Relaxed structures: Cmcm Nb2B3(010) on P42/mnm MgF2(100)

4 cells of Nb2B3(010) on 3 of MgF2(100), with [101] along [010]; the film is strained by +3.4% and −2.3% in the plane and −0.1% along its normal. The learned potential PET-MAD placed the film on the substrate, for up to three pairs of terminations. DFT then relaxed up to 6 Å on each side of the interface, with the rest of the substrate held and the rest of the film rigid, and the same atoms of each slab alone.

The interface (48 B, 48 F, 24 Mg and 32 Nb atoms), relaxed in r2SCAN+rVV10:
152
Lattice="0 4.5863 0 -9.08 0 0 0 0 51.2" pbc="T T F"
F -6.054 1.638 6.873
F -3.028 1.638 6.873
F -0.001 1.638 6.873
Mg -7.567 2.237 7.856
Mg -4.541 2.237 7.856
Mg -1.514 2.237 7.856
F -6.054 3.308 8.703
F -3.027 3.308 8.703
F 0 3.308 8.703
F -7.567 0.953 9.315
F -4.541 0.953 9.315
F -1.514 0.953 9.315
Mg -6.054 0.003 10.193
Mg -3.027 0.003 10.193
Mg -0.001 0.003 10.193
F -7.567 3.659 11.082
F -4.54 3.659 11.082
F -1.514 3.659 11.082
F -6.053 1.375 11.603
F -3.027 1.375 11.603
F 0 1.375 11.603
Mg -7.567 2.293 12.503
Mg -4.54 2.293 12.503
Mg -1.513 2.293 12.503
F -6.053 3.198 13.408
F -3.027 3.198 13.408
F 0 3.198 13.408
F -7.567 0.905 13.892
F -4.54 0.905 13.892
F -1.513 0.905 13.892
Mg -6.053 0 14.796
Mg -3.027 0 14.796
Mg 0 0 14.796
F -7.567 3.682 15.701
F -4.54 3.682 15.701
F -1.513 3.682 15.701
F -6.053 1.388 16.185
F -3.027 1.388 16.185
F 0 1.388 16.185
Mg -7.567 2.293 17.09
Mg -4.54 2.293 17.09
Mg -1.513 2.293 17.09
F -6.053 3.198 17.994
F -3.027 3.198 17.994
F 0 3.198 17.994
F -7.567 0.905 18.478
F -4.54 0.905 18.478
F -1.513 0.905 18.478
Mg -6.053 0 19.383
Mg -3.027 0 19.383
Mg 0 0 19.383
F -7.558 3.665 20.285
F -4.548 3.665 20.284
F -1.514 3.661 20.272
F -9.071 1.364 20.8
F -6.053 1.375 20.817
F -3.038 1.363 20.803
Mg -7.554 2.302 21.713
Mg -4.555 2.306 21.714
Mg -1.514 2.284 21.676
F -9.078 3.226 22.536
F -3.03 3.232 22.536
F -6.055 3.247 22.652
F -1.51 0.918 23.117
F -7.594 0.947 23.157
F -4.522 0.955 23.162
Mg -2.984 4.537 23.972
Mg -0.044 4.521 23.973
Mg -6.058 0.085 24.11
F -1.518 3.395 24.763
F -7.6 3.707 24.942
F -4.503 3.721 24.944
Nb -1.507 2.297 26.892
Nb -6.049 2.297 26.951
Nb -8.26 4.539 26.965
Nb -3.818 4.54 26.962
B -1.508 0 27.645
B -6.041 0.004 27.687
B -8.317 2.25 27.655
B -3.769 2.249 27.656
B -7.181 1.135 28.591
B -2.628 1.133 28.571
B -4.907 3.413 28.602
B -0.377 3.419 28.572
Nb -4.904 1.127 29.524
Nb -0.376 1.131 29.519
Nb -7.185 3.421 29.517
Nb -2.636 3.418 29.504
B -7.179 1.13 30.416
B -2.638 1.127 30.41
B -4.909 3.418 30.415
B -0.371 3.419 30.407
B -8.316 2.274 31.312
B -3.771 2.275 31.312
B -6.045 4.565 31.312
B -1.505 4.565 31.31
Nb -6.043 2.273 32.212
Nb -1.503 2.273 32.212
Nb -8.313 4.566 32.212
Nb -3.773 4.566 32.212
B -8.315 2.273 33.113
B -3.775 2.273 33.113
B -6.045 4.566 33.113
B -1.505 4.566 33.113
B -7.18 1.126 34.087
B -2.64 1.126 34.087
B -4.91 3.419 34.087
B -0.37 3.419 34.087
Nb -4.91 1.125 34.81
Nb -0.37 1.125 34.81
Nb -7.18 3.418 34.81
Nb -2.64 3.418 34.81
Nb -7.181 1.125 36.658
Nb -2.641 1.125 36.658
Nb -4.911 3.418 36.658
Nb -0.371 3.418 36.658
B -4.91 1.124 37.382
B -0.37 1.124 37.382
B -7.18 3.417 37.382
B -2.64 3.417 37.382
B -6.044 2.272 38.356
B -1.504 2.272 38.356
B -8.314 4.565 38.356
B -3.774 4.565 38.356
Nb -8.313 2.272 39.255
Nb -3.773 2.272 39.255
Nb -6.043 4.566 39.255
Nb -1.503 4.566 39.255
B -6.045 2.272 40.136
B -1.505 2.272 40.136
B -8.315 4.565 40.136
B -3.775 4.565 40.136
B -4.91 1.126 41.03
B -0.37 1.126 41.03
B -7.181 3.419 41.03
B -2.64 3.419 41.03
Nb -7.179 1.126 41.913
Nb -2.639 1.126 41.913
Nb -4.909 3.419 41.913
Nb -0.369 3.419 41.913
B -4.911 1.125 42.817
B -0.371 1.125 42.817
B -7.181 3.418 42.817
B -2.641 3.418 42.817
B -6.046 2.269 43.777
B -1.506 2.269 43.777
B -8.316 4.563 43.777
B -3.776 4.563 43.777
Nb -8.315 2.271 44.464
Nb -3.775 2.271 44.464
Nb -6.045 4.564 44.464
Nb -1.505 4.564 44.464

The strained slab of Cmcm Nb2B3(010) alone (48 B and 32 Nb atoms), relaxed in r2SCAN+rVV10:
80
Lattice="0 4.5863 0 -9.08 0 0 0 0 30.72" pbc="T T F"
Nb -6.04 2.286 6.58
Nb -1.499 2.286 6.58
Nb -8.31 4.579 6.58
Nb -3.77 4.579 6.58
B -8.31 2.286 7.277
B -3.77 2.286 7.277
B -6.04 4.579 7.277
B -1.5 4.579 7.278
B -7.175 1.139 8.203
B -2.635 1.139 8.203
B -4.905 3.433 8.203
B -0.365 3.433 8.203
Nb -4.905 1.139 9.142
Nb -0.365 1.139 9.142
Nb -7.175 3.433 9.142
Nb -2.635 3.433 9.142
B -7.175 1.139 10.036
B -2.635 1.139 10.036
B -4.905 3.433 10.036
B -0.365 3.433 10.036
B -8.31 2.286 10.936
B -3.77 2.286 10.936
B -6.04 4.579 10.936
B -1.5 4.579 10.936
Nb -6.039 2.286 11.838
Nb -1.499 2.286 11.838
Nb -8.309 4.579 11.838
Nb -3.769 4.579 11.838
B -8.311 2.286 12.739
B -3.771 2.286 12.739
B -6.041 4.579 12.739
B -1.501 4.579 12.739
B -7.176 1.139 13.713
B -2.636 1.139 13.713
B -4.906 3.432 13.713
B -0.366 3.432 13.713
Nb -4.906 1.138 14.436
Nb -0.366 1.138 14.436
Nb -7.176 3.431 14.436
Nb -2.636 3.431 14.436
Nb -7.177 1.138 16.284
Nb -2.637 1.138 16.284
Nb -4.907 3.431 16.284
Nb -0.367 3.431 16.284
B -4.906 1.137 17.009
B -0.366 1.137 17.009
B -7.176 3.43 17.009
B -2.636 3.43 17.009
B -6.04 2.285 17.982
B -1.5 2.285 17.982
B -8.31 4.579 17.982
B -3.77 4.579 17.982
Nb -8.309 2.286 18.881
Nb -3.769 2.286 18.881
Nb -6.039 4.579 18.881
Nb -1.499 4.579 18.881
B -6.041 2.285 19.762
B -1.501 2.285 19.762
B -8.311 4.578 19.762
B -3.771 4.578 19.762
B -4.907 1.139 20.656
B -0.366 1.139 20.656
B -7.176 3.432 20.656
B -2.636 3.432 20.656
Nb -7.175 1.139 21.54
Nb -2.635 1.139 21.54
Nb -4.905 3.432 21.54
Nb -0.365 3.432 21.54
B -4.907 1.138 22.444
B -0.367 1.138 22.444
B -7.177 3.431 22.444
B -2.637 3.431 22.444
B -6.042 2.283 23.403
B -1.502 2.283 23.403
B -8.312 4.576 23.403
B -3.772 4.576 23.403
Nb -8.311 2.285 24.09
Nb -3.771 2.285 24.09
Nb -6.041 4.578 24.09
Nb -1.501 4.578 24.09
